Relaxed structures: V2AgO6

Hydrostatic pressure was applied to V2AgO6. The atoms and the lattice relaxed at each pressure.

V2AgO6 (P-1), spin-polarized, relaxed in PBEsol (VASP):
{"group": "P-1", "cell": {"a": 3.614, "b": 5.111, "c": 6.91, "alpha": 78.31, "beta": 87.12, "gamma": 72.83}, "sites": [["Ag", "1a", 0, 0, 0], ["O", "2i", 0.0782, 0.8549, 0.7386], ["O", "2i", 0.2678, 0.4805, 0.3989], ["O", "2i", 0.2993, 0.2932, 0.877], ["V", "2i", 0.216, 0.5443, 0.6739]]}

V2AgO6 (P-1), at 2 GPa, spin-polarized, relaxed in PBEsol (VASP):
{"group": "P-1", "cell": {"a": 3.584, "b": 4.956, "c": 6.558, "alpha": 67.89, "beta": 87.2, "gamma": 69.48}, "sites": [["Ag", "1a", 0, 0, 0], ["O", "2i", 0.0126, 0.9621, 0.6961], ["O", "2i", 0.2831, 0.3418, 0.8839], ["O", "2i", 0.3121, 0.3895, 0.434], ["V", "2i", 0.1708, 0.6327, 0.6348]]}

V2AgO6 (P-1), at 4 GPa, spin-polarized, relaxed in PBEsol (VASP):
{"group": "P-1", "cell": {"a": 3.572, "b": 4.938, "c": 6.511, "alpha": 67.79, "beta": 87.76, "gamma": 69.4}, "sites": [["Ag", "1a", 0, 0, 0], ["O", "2i", 0.0137, 0.9644, 0.6959], ["O", "2i", 0.2923, 0.3402, 0.887], ["O", "2i", 0.3106, 0.3892, 0.4339], ["V", "2i", 0.1735, 0.6331, 0.6353]]}

V2AgO6 (P-1), at 6 GPa, spin-polarized, relaxed in PBEsol (VASP):
{"group": "P-1", "cell": {"a": 3.56, "b": 4.919, "c": 6.467, "alpha": 67.8, "beta": 88.26, "gamma": 69.35}, "sites": [["Ag", "1a", 0, 0, 0], ["O", "2i", 0.0143, 0.9663, 0.6952], ["O", "2i", 0.2988, 0.3399, 0.8909], ["O", "2i", 0.3099, 0.3887, 0.434], ["V", "2i", 0.1762, 0.633, 0.6359]]}

V2AgO6 (P-1), at 8 GPa, spin-polarized, relaxed in PBEsol (VASP):
{"group": "P-1", "cell": {"a": 3.548, "b": 4.909, "c": 6.425, "alpha": 67.89, "beta": 88.96, "gamma": 69.15}, "sites": [["Ag", "1a", 0, 0, 0], ["O", "2i", 0.0154, 0.9681, 0.6949], ["O", "2i", 0.3086, 0.3882, 0.434], ["O", "2i", 0.3116, 0.3393, 0.8946], ["V", "2i", 0.1794, 0.6329, 0.6369]]}
